Relaxed structures from a DFT study of a Mo vacancy near the interface of h-BN on monolayer MoS2

They can include metastable forms and reference structures, such as a clean host or a free molecule. Learned potentials proposed many of the starting structures, and made any amorphous part.

A periodic cell (B126Mo25N126S52, charge -3, net moment 1 μB), relaxed in HSE06+D3(BJ):
329
Lattice="11.4384 0 0 0 19.8119 0 0 0 16.3476" pbc="T T T"
S 9.73 0.658 1.542
S 6.647 1.452 1.549
S 0.503 2.913 1.546
S 8.851 3.672 1.543
S 5.004 7.587 1.548
S 7.094 9.929 1.536
S 4.061 10.656 1.545
S 9.286 12.2 1.543
S 6.217 12.946 1.535
S 3.135 13.669 1.545
S 0.059 14.421 1.548
S 8.406 15.207 1.541
S 5.321 15.958 1.546
S 2.247 16.7 1.546
S 10.611 17.453 1.547
S 7.523 18.227 1.546
S 4.443 18.996 1.549
S 1.375 19.727 1.546
S 3.583 2.246 1.554
S 5.809 4.541 1.554
S 2.696 5.318 1.57
S 11.053 5.889 1.554
S 8.114 6.839 1.583
S 1.937 8.354 1.568
S 10.124 9.193 1.555
S 0.949 11.361 1.553
Mo 7.969 0.176 3.082
Mo 4.889 0.956 3.082
Mo 1.827 1.677 3.081
Mo 10.173 2.41 3.081
Mo 7.092 3.217 3.08
Mo 4.037 4.03 3.08
Mo 0.931 4.685 3.079
Mo 9.375 5.414 3.079
Mo 6.311 6.315 3.078
Mo 3.226 7.126 3.078
Mo 8.45 8.724 3.077
Mo 5.38 9.387 3.077
Mo 2.319 10.116 3.077
Mo 10.6 10.931 3.077
Mo 7.526 11.694 3.078
Mo 4.481 12.433 3.078
Mo 1.384 13.154 3.079
Mo 9.724 13.957 3.079
Mo 6.651 14.707 3.08
Mo 3.568 15.443 3.08
Mo 0.494 16.193 3.081
Mo 8.846 16.967 3.081
Mo 5.763 17.728 3.082
Mo 2.69 18.469 3.082
Mo 11.053 19.218 3.082
S 9.731 0.659 4.621
S 6.647 1.453 4.614
S 3.583 2.247 4.608
S 0.503 2.915 4.615
S 8.851 3.674 4.617
S 5.809 4.543 4.605
S 2.696 5.32 4.588
S 11.053 5.889 4.603
S 8.114 6.84 4.574
S 5.004 7.587 4.608
S 1.936 8.354 4.586
S 10.124 9.193 4.599
S 7.094 9.929 4.619
S 4.061 10.655 4.61
S 0.949 11.36 4.602
S 9.286 12.198 4.613
S 6.217 12.944 4.622
S 3.135 13.667 4.613
S 0.059 14.419 4.611
S 8.406 15.206 4.619
S 5.321 15.957 4.615
S 2.247 16.699 4.616
S 10.611 17.452 4.616
S 7.524 18.226 4.617
S 4.443 18.995 4.615
S 1.375 19.727 4.617
N 8.826 0.321 7.943
B 2.564 0.793 7.912
B 0.113 1.266 7.883
N 3.926 1.263 7.936
N 1.475 1.735 7.891
B 9.1 1.737 7.907
B 6.648 2.208 7.918
N 10.461 2.208 7.89
B 4.197 2.68 7.898
N 8.01 2.679 7.911
B 1.747 3.154 7.891
N 5.559 3.15 7.897
N 3.109 3.623 7.895
B 10.735 3.626 7.898
N 0.658 4.096 7.917
B 8.285 4.096 7.893
B 5.832 4.568 7.871
N 9.646 4.567 7.922
B 3.38 5.042 7.893
N 7.195 5.038 7.886
B 0.93 5.513 7.94
N 4.743 5.511 7.884
N 2.292 5.983 7.943
B 9.92 5.983 7.94
B 7.47 6.455 7.894
B 5.015 6.927 7.884
N 8.83 6.925 7.946
B 2.563 7.399 7.941
N 6.379 7.397 7.893
N 3.926 7.869 7.922
B 9.103 8.34 7.944
B 6.651 8.812 7.887
B 4.197 9.283 7.899
N 8.012 9.283 7.92
B 1.746 9.753 7.949
N 5.56 9.755 7.884
N 3.108 10.227 7.925
B 10.734 10.224 7.948
B 8.285 10.697 7.899
B 5.833 11.169 7.874
N 9.646 11.17 7.927
B 3.381 11.639 7.892
N 7.195 11.642 7.884
B 0.929 12.11 7.901
N 4.743 12.115 7.886
N 2.291 12.585 7.897
B 9.917 12.583 7.895
B 7.467 13.056 7.896
N 11.279 13.056 7.893
B 5.016 13.528 7.904
N 8.828 13.53 7.904
B 2.565 13.998 7.891
N 6.377 14.002 7.927
B 0.113 14.47 7.877
N 3.927 14.473 7.924
N 1.475 14.944 7.89
B 9.099 14.944 7.912
N 10.461 15.416 7.898
B 1.748 16.358 7.905
B 10.733 16.831 7.902
N 0.658 17.302 7.903
N 9.643 17.775 7.939
B 0.93 18.718 7.901
N 2.292 19.188 7.931
B 9.916 19.19 7.92
N 11.278 19.661 7.897
B 5.014 0.321 7.968
N 6.376 0.791 7.973
N 11.28 6.454 7.988
B 0.114 7.869 7.988
N 1.475 8.341 7.996
N 10.463 8.811 7.995
N 0.657 10.697 7.953
B 6.649 15.416 7.961
B 4.199 15.887 7.955
N 8.01 15.889 7.965
N 5.56 16.36 7.998
N 3.11 16.83 7.954
B 8.282 17.303 7.969
B 5.832 17.774 8.006
B 3.382 18.245 7.96
N 7.193 18.246 8.009
N 4.743 18.717 8.004
B 7.465 19.661 7.974
N 5.015 0.321 11.256
B 8.828 0.322 11.256
N 2.564 0.793 11.256
B 6.377 0.794 11.256
N 0.113 1.264 11.256
B 3.926 1.265 11.256
B 1.475 1.737 11.256
N 9.101 1.736 11.256
N 6.649 2.208 11.256
B 10.462 2.209 11.256
N 4.198 2.679 11.255
B 8.011 2.681 11.255
N 1.747 3.151 11.255
B 5.56 3.152 11.255
B 3.109 3.624 11.255
N 10.734 3.623 11.255
B 0.658 4.096 11.254
N 8.283 4.095 11.254
N 5.832 4.566 11.254
B 9.645 4.567 11.254
N 3.381 5.038 11.254
B 7.194 5.039 11.254
N 0.93 5.509 11.253
B 4.743 5.51 11.253
B 2.292 5.982 11.253
N 9.917 5.981 11.253
N 7.466 6.453 11.252
B 11.279 6.453 11.252
N 5.015 6.924 11.252
B 8.828 6.925 11.252
N 2.564 7.396 11.252
B 6.377 7.396 11.252
N 0.113 7.868 11.251
B 3.925 7.868 11.251
B 1.474 8.339 11.251
N 9.1 8.34 11.251
N 6.649 8.811 11.251
B 10.462 8.811 11.251
N 4.198 9.283 11.251
B 8.011 9.283 11.251
N 1.747 9.755 11.251
B 5.559 9.754 11.251
B 3.108 10.226 11.251
N 10.734 10.227 11.251
B 0.657 10.698 11.251
N 8.283 10.698 11.25
N 5.832 11.17 11.251
B 9.645 11.169 11.251
N 3.381 11.642 11.251
B 7.194 11.641 11.251
N 0.93 12.114 11.251
B 4.743 12.113 11.251
B 2.292 12.585 11.251
N 9.918 12.585 11.251
N 7.467 13.057 11.251
B 11.279 13.056 11.252
N 5.015 13.529 11.252
B 8.829 13.528 11.252
N 2.564 14.001 11.252
B 6.377 14 11.252
N 0.113 14.472 11.253
B 3.926 14.472 11.253
B 1.475 14.943 11.253
N 9.101 14.944 11.253
N 6.65 15.415 11.254
B 10.463 15.415 11.254
N 4.198 15.887 11.254
B 8.012 15.887 11.254
N 1.747 16.359 11.254
B 5.56 16.359 11.255
B 3.109 16.831 11.255
N 10.735 16.831 11.255
B 0.658 17.302 11.255
N 8.284 17.302 11.255
N 5.833 17.774 11.256
B 9.645 17.774 11.255
N 3.381 18.246 11.256
B 7.194 18.246 11.256
N 0.93 18.718 11.256
B 4.743 18.718 11.256
B 2.292 19.19 11.256
N 9.918 19.189 11.256
N 7.467 19.661 11.256
B 11.279 19.662 11.256
B 5.014 0.321 14.544
N 6.375 0.791 14.539
N 11.28 6.454 14.517
B 0.114 7.869 14.515
N 1.474 8.34 14.507
N 10.463 8.811 14.507
N 0.657 10.697 14.549
B 6.649 15.416 14.546
N 8.01 15.889 14.544
N 5.56 16.36 14.511
B 8.282 17.303 14.542
B 5.832 17.774 14.505
N 7.193 18.246 14.502
N 4.742 18.717 14.508
B 7.465 19.661 14.538
N 8.826 0.32 14.569
B 2.564 0.793 14.6
B 0.112 1.266 14.629
N 3.926 1.263 14.576
N 1.475 1.735 14.621
B 9.099 1.737 14.605
B 6.648 2.208 14.593
N 10.461 2.208 14.621
B 4.197 2.68 14.613
N 8.01 2.679 14.6
B 1.746 3.154 14.62
N 5.559 3.15 14.613
N 3.109 3.623 14.614
B 10.735 3.626 14.612
N 0.658 4.095 14.592
B 8.285 4.096 14.616
B 5.832 4.568 14.637
N 9.646 4.567 14.586
B 3.38 5.041 14.614
N 7.195 5.038 14.62
B 0.93 5.513 14.567
N 4.743 5.511 14.623
N 2.292 5.983 14.562
B 9.92 5.983 14.565
B 7.469 6.455 14.611
B 5.015 6.927 14.62
N 8.83 6.925 14.557
B 2.563 7.399 14.562
N 6.379 7.397 14.61
N 3.926 7.869 14.581
B 9.103 8.34 14.559
B 6.651 8.812 14.615
B 4.197 9.283 14.603
N 8.012 9.283 14.582
B 1.746 9.753 14.553
N 5.56 9.755 14.618
N 3.108 10.227 14.577
B 10.734 10.224 14.554
B 8.285 10.696 14.603
B 5.833 11.169 14.628
N 9.645 11.17 14.575
B 3.381 11.639 14.61
N 7.195 11.642 14.618
B 0.929 12.11 14.601
N 4.743 12.114 14.616
N 2.291 12.585 14.606
B 9.917 12.583 14.608
B 7.466 13.056 14.607
N 11.279 13.056 14.611
B 5.016 13.528 14.6
N 8.828 13.53 14.6
B 2.565 13.998 14.614
N 6.377 14.002 14.578
B 0.113 14.47 14.629
N 3.927 14.473 14.582
N 1.475 14.944 14.616
B 9.099 14.944 14.594
N 10.461 15.416 14.609
B 4.199 15.887 14.553
B 1.748 16.358 14.604
N 3.11 16.83 14.556
B 10.733 16.831 14.608
N 0.658 17.302 14.608
N 9.643 17.775 14.572
B 3.382 18.245 14.551
B 0.93 18.718 14.61
N 2.292 19.188 14.581
B 9.916 19.19 14.592
N 11.278 19.66 14.616

A periodic cell (B126Mo25N126S52, charge +3, net moment 3 μB), relaxed in HSE06+D3(BJ):
329
Lattice="11.4384 0 0 0 19.8119 0 0 0 16.3476" pbc="T T T"
S 4.907 0.42 1.542
S 1.834 1.172 1.542
S 10.183 1.928 1.541
S 7.098 2.699 1.542
S 4.031 3.469 1.541
S 0.944 4.191 1.536
S 9.293 4.952 1.537
S 6.222 5.75 1.54
S 5.381 8.803 1.537
S 7.536 11.117 1.537
S 4.49 11.868 1.539
S 9.724 13.41 1.536
S 6.663 14.161 1.541
S 3.581 14.908 1.542
S 0.511 15.665 1.541
S 8.866 16.438 1.542
S 5.785 17.194 1.542
S 2.71 17.946 1.542
S 11.07 18.705 1.542
S 7.983 19.472 1.542
S 3.133 6.528 1.553
S 0.061 7.243 1.595
S 8.455 8.041 1.553
S 2.289 9.571 1.595
S 10.607 10.352 1.589
S 1.377 12.599 1.554
Mo 0.071 0.668 3.078
Mo 8.422 1.433 3.078
Mo 5.343 2.197 3.078
Mo 2.278 2.948 3.078
Mo 10.622 3.699 3.078
Mo 7.532 4.476 3.078
Mo 4.463 5.25 3.079
Mo 1.364 5.952 3.079
Mo 9.749 6.706 3.078
Mo 6.684 7.524 3.079
Mo 3.632 8.322 3.079
Mo 8.849 9.864 3.078
Mo 5.794 10.586 3.079
Mo 2.755 11.346 3.08
Mo 11.014 12.137 3.08
Mo 7.977 12.89 3.079
Mo 4.907 13.648 3.079
Mo 1.823 14.389 3.079
Mo 10.187 15.172 3.078
Mo 7.108 15.93 3.078
Mo 4.027 16.68 3.078
Mo 0.95 17.438 3.078
Mo 9.307 18.208 3.078
Mo 6.226 18.967 3.078
Mo 3.151 19.721 3.078
S 4.907 0.42 4.614
S 1.834 1.172 4.614
S 10.183 1.928 4.615
S 7.098 2.699 4.614
S 4.031 3.469 4.616
S 0.944 4.19 4.62
S 9.294 4.953 4.62
S 6.222 5.75 4.617
S 3.133 6.528 4.605
S 0.063 7.247 4.558
S 8.457 8.041 4.604
S 5.381 8.803 4.622
S 2.294 9.573 4.569
S 10.609 10.353 4.568
S 7.538 11.117 4.621
S 4.491 11.869 4.62
S 1.378 12.6 4.605
S 9.724 13.411 4.621
S 6.663 14.162 4.616
S 3.581 14.909 4.615
S 0.51 15.665 4.616
S 8.866 16.439 4.614
S 5.786 17.194 4.614
S 2.71 17.946 4.614
S 11.07 18.706 4.614
S 7.983 19.472 4.614
B 2.436 0.396 7.943
N 6.25 0.395 7.903
N 3.798 0.867 7.913
B 6.523 1.81 7.909
B 4.07 2.281 7.904
N 7.884 2.281 7.936
N 5.432 2.753 7.884
N 2.98 3.225 7.912
N 0.529 3.696 7.95
B 8.156 3.695 7.92
B 5.705 4.168 7.878
N 9.517 4.168 7.931
B 3.253 4.639 7.888
N 7.067 4.64 7.881
B 0.802 5.11 7.904
N 4.615 5.112 7.867
N 2.164 5.583 7.881
B 9.789 5.582 7.895
B 7.338 6.055 7.884
N 11.151 6.055 7.875
B 4.888 6.527 7.885
N 8.7 6.527 7.877
B 2.437 6.999 7.882
N 6.25 7 7.889
N 3.799 7.472 7.892
B 11.424 7.471 7.867
N 1.348 7.943 7.871
B 8.972 7.943 7.883
B 6.522 8.415 7.923
N 10.334 8.415 7.864
B 4.072 8.886 7.927
N 7.883 8.887 7.909
B 1.619 9.358 7.889
N 2.982 9.83 7.918
B 10.607 9.83 7.873
N 0.531 10.301 7.878
B 8.155 10.302 7.921
N 9.516 10.774 7.882
B 3.254 11.245 7.947
B 0.803 11.716 7.891
N 2.165 12.188 7.921
B 9.789 12.189 7.886
B 7.338 12.661 7.947
N 11.152 12.66 7.869
N 8.699 13.132 7.903
B 2.437 13.603 7.918
N 3.798 14.074 7.939
B 11.424 14.076 7.874
N 1.348 14.546 7.883
B 8.972 14.548 7.891
B 6.521 15.018 7.922
N 10.334 15.019 7.869
B 4.071 15.49 7.914
N 7.883 15.49 7.898
B 1.62 15.963 7.893
N 5.432 15.961 7.905
N 2.981 16.434 7.895
B 10.607 16.435 7.894
N 0.531 16.907 7.9
B 8.156 16.906 7.902
B 5.705 17.377 7.893
N 9.518 17.378 7.912
B 3.253 17.849 7.902
N 7.067 17.849 7.897
B 0.803 18.322 7.938
N 4.615 18.321 7.888
N 2.164 18.793 7.93
B 7.34 19.264 7.918
B 4.888 19.736 7.898
B 11.424 0.867 7.991
N 1.347 1.339 7.978
B 8.974 1.338 7.969
N 10.335 1.81 7.996
B 1.619 2.753 7.953
B 10.607 3.224 7.966
N 5.433 9.358 7.953
B 5.704 10.773 7.975
N 7.066 11.245 7.96
N 4.615 11.716 7.98
B 4.888 13.132 7.967
N 6.249 13.603 7.957
B 9.791 18.793 7.951
N 11.152 19.265 7.973
N 8.702 19.736 7.955
N 2.416 0.452 11.252
B 6.228 0.452 11.253
B 3.777 0.924 11.253
N 11.403 0.923 11.253
B 1.326 1.395 11.253
N 8.952 1.395 11.253
N 6.501 1.867 11.253
B 10.313 1.867 11.253
N 4.05 2.339 11.252
B 7.862 2.339 11.253
N 1.599 2.81 11.253
B 5.411 2.811 11.253
B 2.96 3.282 11.252
N 10.586 3.282 11.253
B 0.509 3.754 11.252
N 8.135 3.754 11.252
N 5.684 4.226 11.252
B 9.496 4.226 11.252
N 3.233 4.697 11.252
B 7.045 4.697 11.252
N 0.782 5.169 11.252
B 4.594 5.169 11.252
B 2.143 5.641 11.252
N 9.769 5.641 11.252
N 7.318 6.112 11.252
B 11.131 6.112 11.252
N 4.867 6.584 11.252
B 8.68 6.584 11.252
N 2.416 7.056 11.253
B 6.229 7.056 11.252
B 3.778 7.527 11.253
N 11.403 7.527 11.252
B 1.326 7.999 11.253
N 8.952 7.999 11.252
N 6.501 8.471 11.252
B 10.314 8.471 11.252
N 4.05 8.943 11.253
B 7.863 8.942 11.252
N 1.599 9.414 11.253
B 5.412 9.414 11.253
B 2.961 9.886 11.253
N 10.586 9.886 11.252
B 0.509 10.358 11.253
N 8.136 10.358 11.252
N 5.684 10.829 11.253
B 9.497 10.829 11.252
N 3.233 11.301 11.253
B 7.046 11.301 11.253
N 0.782 11.773 11.253
B 4.595 11.773 11.253
B 2.144 12.245 11.253
N 9.77 12.245 11.252
N 7.319 12.717 11.253
B 11.131 12.717 11.253
N 4.867 13.188 11.253
B 8.68 13.188 11.252
N 2.416 13.66 11.253
B 6.229 13.66 11.253
B 3.778 14.132 11.253
N 11.403 14.132 11.252
B 1.327 14.604 11.252
N 8.953 14.603 11.252
N 6.501 15.075 11.252
B 10.314 15.075 11.252
N 4.05 15.547 11.252
B 7.863 15.547 11.252
N 1.599 16.018 11.252
B 5.412 16.019 11.252
B 2.961 16.49 11.252
N 10.586 16.49 11.252
B 0.51 16.962 11.252
N 8.135 16.962 11.253
N 5.684 17.433 11.252
B 9.497 17.434 11.253
N 3.233 17.905 11.252
B 7.046 17.906 11.253
N 0.782 18.377 11.253
B 4.595 18.377 11.252
B 2.144 18.849 11.252
N 9.769 18.849 11.253
N 7.318 19.32 11.253
B 11.131 19.321 11.253
N 4.867 19.792 11.253
B 8.68 19.793 11.253
B 11.426 0.872 14.514
N 1.349 1.344 14.527
B 8.976 1.343 14.535
N 10.337 1.815 14.508
B 10.609 3.228 14.538
B 5.707 10.778 14.531
N 7.068 11.25 14.545
N 4.618 11.721 14.525
B 4.89 13.136 14.538
N 6.251 13.607 14.548
N 11.155 19.269 14.531
N 8.704 19.74 14.549
B 2.438 0.4 14.561
N 6.253 0.4 14.601
N 3.8 0.872 14.592
B 6.525 1.814 14.595
B 4.072 2.286 14.6
N 7.887 2.286 14.568
B 1.621 2.757 14.551
N 5.435 2.758 14.62
N 2.982 3.23 14.593
N 0.532 3.701 14.555
B 8.158 3.7 14.584
B 5.707 4.172 14.627
N 9.52 4.172 14.573
B 3.256 4.644 14.617
N 7.069 4.644 14.624
B 0.805 5.115 14.6
N 4.617 5.117 14.639
N 2.166 5.588 14.623
B 9.791 5.587 14.609
B 7.341 6.059 14.621
N 11.153 6.059 14.63
B 4.89 6.532 14.62
N 8.703 6.532 14.628
B 2.439 7.003 14.624
N 6.252 7.005 14.616
N 3.801 7.476 14.614
B 11.426 7.475 14.638
N 1.35 7.947 14.634
B 8.975 7.947 14.622
B 6.524 8.419 14.582
N 10.336 8.419 14.641
B 4.074 8.89 14.58
N 7.885 8.892 14.596
B 1.622 9.362 14.617
N 5.435 9.363 14.553
N 2.984 9.834 14.588
B 10.609 9.834 14.633
N 0.533 10.306 14.628
B 8.157 10.306 14.584
N 9.519 10.778 14.623
B 3.256 11.25 14.559
B 0.806 11.721 14.615
N 2.167 12.192 14.585
B 9.791 12.194 14.619
B 7.34 12.665 14.558
N 11.154 12.664 14.636
N 8.701 13.136 14.602
B 2.44 13.608 14.587
N 3.801 14.079 14.566
B 11.427 14.08 14.631
N 1.35 14.551 14.622
B 8.974 14.552 14.613
B 6.524 15.023 14.583
N 10.337 15.024 14.637
B 4.073 15.494 14.591
N 7.885 15.495 14.607
B 1.622 15.967 14.612
N 5.434 15.966 14.599
N 2.984 16.438 14.61
B 10.61 16.44 14.611
N 0.533 16.911 14.605
B 8.159 16.91 14.603
B 5.707 17.382 14.612
N 9.521 17.383 14.593
B 3.256 17.854 14.603
N 7.07 17.853 14.607
B 0.805 18.326 14.567
N 4.618 18.325 14.616
N 2.166 18.798 14.575
B 9.793 18.797 14.553
B 7.342 19.268 14.586
B 4.89 19.74 14.606

A periodic cell (B126Mo25N126S52, net moment 4 μB), relaxed in HSE06+D3(BJ):
329
Lattice="11.4384 0 0 0 19.8119 0 0 0 16.3476" pbc="T T T"
S 5.574 0.278 1.545
S 2.502 1.024 1.544
S 10.86 1.779 1.543
S 7.778 2.558 1.546
S 4.705 3.325 1.546
S 1.625 4.04 1.536
S 9.984 4.807 1.54
S 6.918 5.622 1.548
S 6.058 8.666 1.542
S 8.201 10.992 1.54
S 5.151 11.722 1.541
S 10.387 13.283 1.536
S 7.325 14.024 1.54
S 4.253 14.767 1.545
S 1.175 15.529 1.545
S 9.527 16.3 1.543
S 6.45 17.052 1.544
S 3.375 17.803 1.544
S 0.298 18.562 1.545
S 8.653 19.328 1.544
S 3.829 6.378 1.552
S 0.755 7.098 1.613
S 9.162 7.915 1.563
S 2.918 9.409 1.628
S 11.284 10.223 1.609
S 2.057 12.471 1.552
Mo 0.742 0.52 3.08
Mo 9.098 1.287 3.08
Mo 6.019 2.054 3.08
Mo 2.949 2.794 3.08
Mo 11.303 3.546 3.08
Mo 8.222 4.333 3.08
Mo 5.154 5.104 3.08
Mo 2.074 5.797 3.08
Mo 10.453 6.555 3.079
Mo 7.378 7.398 3.08
Mo 4.314 8.152 3.08
Mo 9.528 9.757 3.079
Mo 6.462 10.452 3.08
Mo 3.407 11.224 3.08
Mo 0.262 12.027 3.079
Mo 8.638 12.764 3.08
Mo 5.578 13.506 3.08
Mo 2.494 14.258 3.08
Mo 10.845 15.043 3.08
Mo 7.77 15.791 3.08
Mo 4.694 16.54 3.08
Mo 1.617 17.298 3.08
Mo 9.973 18.066 3.08
Mo 6.894 18.824 3.08
Mo 3.818 19.575 3.08
S 0.755 7.098 4.546
S 2.918 9.409 4.531
S 11.284 10.223 4.55
S 5.574 0.278 4.614
S 2.502 1.024 4.616
S 10.86 1.779 4.617
S 7.778 2.558 4.613
S 4.705 3.325 4.613
S 1.625 4.04 4.623
S 9.984 4.807 4.619
S 6.918 5.622 4.611
S 3.829 6.378 4.607
S 9.162 7.915 4.596
S 6.058 8.666 4.618
S 8.201 10.992 4.619
S 5.151 11.722 4.618
S 2.057 12.471 4.607
S 10.388 13.282 4.623
S 7.325 14.024 4.619
S 4.253 14.767 4.614
S 1.175 15.529 4.614
S 9.527 16.3 4.617
S 6.45 17.052 4.616
S 3.375 17.804 4.615
S 0.298 18.562 4.615
S 8.653 19.328 4.615
B 2.225 0.458 7.9
N 3.588 0.929 7.923
B 11.211 0.93 7.926
N 1.135 1.401 7.9
B 3.86 2.344 7.925
B 1.407 2.816 7.892
N 2.77 3.287 7.891
B 10.394 3.288 7.93
N 0.317 3.76 7.89
B 5.493 4.23 7.932
N 9.304 4.231 7.935
B 3.042 4.703 7.884
N 6.854 4.702 7.938
B 0.59 5.175 7.878
N 4.404 5.174 7.896
N 1.953 5.647 7.871
B 9.578 5.646 7.9
B 7.126 6.117 7.9
N 10.939 6.118 7.882
B 4.675 6.59 7.891
N 8.488 6.59 7.889
B 2.225 7.063 7.893
N 6.037 7.062 7.885
N 3.587 7.535 7.899
B 11.213 7.534 7.897
N 1.136 8.006 7.913
B 8.762 8.005 7.885
B 6.309 8.478 7.886
N 10.124 8.477 7.904
B 3.858 8.95 7.919
N 7.672 8.949 7.88
B 1.408 9.421 7.943
N 5.22 9.421 7.908
B 10.396 9.892 7.923
B 7.944 10.364 7.892
B 5.492 10.836 7.916
N 9.306 10.835 7.91
N 6.854 11.308 7.894
N 4.402 11.78 7.948
B 9.579 12.25 7.916
B 7.127 12.723 7.89
N 10.94 12.722 7.949
B 4.675 13.194 7.928
N 8.489 13.194 7.887
N 6.036 13.666 7.893
N 3.585 14.137 7.937
B 11.212 14.137 7.93
N 1.135 14.608 7.939
B 8.761 14.609 7.887
B 6.309 15.081 7.887
N 10.123 15.081 7.899
B 3.858 15.552 7.907
N 7.672 15.554 7.88
B 1.407 16.023 7.906
N 5.22 16.025 7.894
N 2.769 16.496 7.897
B 10.395 16.497 7.9
N 0.318 16.968 7.894
B 7.944 16.969 7.909
B 5.494 17.44 7.913
N 9.306 17.441 7.915
B 3.042 17.911 7.894
N 6.855 17.913 7.934
B 0.59 18.384 7.896
N 4.404 18.383 7.915
N 1.952 18.855 7.888
B 9.577 18.856 7.941
N 10.939 19.328 7.922
B 4.677 19.798 7.942
N 6.038 0.458 7.984
B 8.76 1.402 7.987
B 6.31 1.873 7.987
N 10.121 1.874 7.958
N 7.671 2.345 8
N 5.221 2.815 7.959
B 7.943 3.759 7.962
N 2.769 9.893 7.953
N 0.319 10.364 7.958
B 3.041 11.308 7.968
B 0.591 11.778 7.97
N 1.952 12.251 7.987
B 2.224 13.665 7.958
B 7.127 19.327 7.972
N 8.489 19.799 7.984
N 2.224 0.458 11.254
B 6.037 0.458 11.253
B 3.586 0.93 11.253
N 11.212 0.93 11.254
B 1.135 1.402 11.253
N 8.761 1.402 11.253
N 6.31 1.874 11.253
B 10.123 1.873 11.253
N 3.858 2.345 11.253
B 7.671 2.345 11.253
N 1.407 2.817 11.253
B 5.22 2.817 11.253
B 2.769 3.289 11.253
N 10.395 3.289 11.253
B 0.318 3.76 11.253
N 7.944 3.761 11.253
N 5.493 4.232 11.253
B 9.306 4.232 11.253
N 3.042 4.704 11.253
B 6.855 4.704 11.253
N 0.591 5.176 11.253
B 4.403 5.175 11.253
B 1.952 5.647 11.253
N 9.578 5.647 11.253
N 7.127 6.119 11.253
B 10.94 6.119 11.253
N 4.676 6.591 11.253
B 8.489 6.591 11.253
N 2.225 7.062 11.253
B 6.037 7.062 11.253
B 3.586 7.534 11.253
N 11.212 7.534 11.253
B 1.135 8.006 11.253
N 8.761 8.006 11.253
N 6.31 8.477 11.253
B 10.123 8.477 11.253
N 3.859 8.949 11.253
B 7.671 8.949 11.253
N 1.407 9.421 11.253
B 5.22 9.421 11.253
B 2.769 9.892 11.253
N 10.395 9.893 11.253
B 0.318 10.364 11.253
N 7.944 10.364 11.253
N 5.493 10.836 11.253
B 9.306 10.836 11.253
N 3.042 11.308 11.253
B 6.854 11.307 11.253
N 0.59 11.779 11.253
B 4.403 11.779 11.253
B 1.952 12.251 11.253
N 9.578 12.251 11.253
N 7.127 12.723 11.253
B 10.94 12.723 11.253
N 4.676 13.195 11.253
B 8.489 13.194 11.253
N 2.225 13.666 11.253
B 6.037 13.666 11.253
B 3.586 14.138 11.253
N 11.212 14.138 11.253
B 1.135 14.61 11.253
N 8.761 14.61 11.254
N 6.31 15.081 11.254
B 10.123 15.081 11.253
N 3.859 15.553 11.253
B 7.672 15.553 11.254
N 1.408 16.025 11.254
B 5.22 16.025 11.254
B 2.769 16.497 11.254
N 10.395 16.496 11.254
B 0.318 16.968 11.254
N 7.944 16.968 11.254
N 5.493 17.44 11.254
B 9.306 17.44 11.254
N 3.042 17.912 11.254
B 6.855 17.912 11.254
N 0.591 18.383 11.254
B 4.403 18.383 11.254
B 1.952 18.855 11.254
N 9.578 18.855 11.254
N 7.127 19.327 11.254
B 10.94 19.327 11.254
N 4.675 19.798 11.253
B 8.489 19.798 11.254
N 6.038 0.458 14.523
B 8.76 1.402 14.52
B 6.31 1.873 14.52
N 10.121 1.873 14.549
N 7.671 2.345 14.507
N 5.221 2.815 14.548
B 7.942 3.759 14.545
N 0.319 10.364 14.548
B 3.04 11.308 14.539
B 0.591 11.778 14.537
N 1.951 12.25 14.52
B 2.223 13.665 14.549
B 7.127 19.327 14.535
N 8.488 19.799 14.524
B 2.225 0.458 14.607
N 3.587 0.929 14.584
B 11.21 0.93 14.581
N 1.134 1.401 14.607
B 3.859 2.344 14.582
B 1.407 2.816 14.615
N 2.769 3.287 14.616
B 10.393 3.288 14.577
N 0.317 3.759 14.616
B 5.492 4.23 14.575
N 9.304 4.231 14.572
B 3.042 4.703 14.622
N 6.854 4.702 14.569
B 0.59 5.175 14.629
N 4.403 5.174 14.611
N 1.952 5.647 14.636
B 9.577 5.646 14.607
B 7.126 6.117 14.607
N 10.939 6.118 14.625
B 4.675 6.59 14.616
N 8.488 6.59 14.618
B 2.224 7.063 14.614
N 6.037 7.062 14.622
N 3.586 7.534 14.608
B 11.212 7.534 14.61
N 1.135 8.006 14.593
B 8.761 8.005 14.621
B 6.309 8.478 14.621
N 10.123 8.477 14.603
B 3.858 8.95 14.588
N 7.671 8.949 14.627
B 1.407 9.421 14.563
N 5.22 9.421 14.598
N 2.769 9.893 14.553
B 10.396 9.892 14.584
B 7.944 10.364 14.615
B 5.491 10.836 14.591
N 9.306 10.835 14.596
N 6.853 11.308 14.613
N 4.402 11.78 14.559
B 9.579 12.25 14.591
B 7.126 12.723 14.617
N 10.94 12.722 14.558
B 4.674 13.194 14.579
N 8.489 13.194 14.62
N 6.036 13.666 14.614
N 3.585 14.137 14.57
B 11.212 14.136 14.577
N 1.134 14.608 14.569
B 8.761 14.609 14.62
B 6.309 15.081 14.62
N 10.122 15.081 14.608
B 3.858 15.552 14.6
N 7.671 15.553 14.627
B 1.407 16.023 14.601
N 5.22 16.025 14.613
N 2.768 16.495 14.61
B 10.394 16.497 14.607
N 0.317 16.968 14.613
B 7.944 16.969 14.598
B 5.493 17.44 14.594
N 9.305 17.441 14.592
B 3.042 17.911 14.613
N 6.855 17.913 14.573
B 0.59 18.384 14.611
N 4.404 18.383 14.591
N 1.952 18.855 14.619
B 9.577 18.856 14.566
N 10.938 19.328 14.585
B 4.677 19.798 14.565
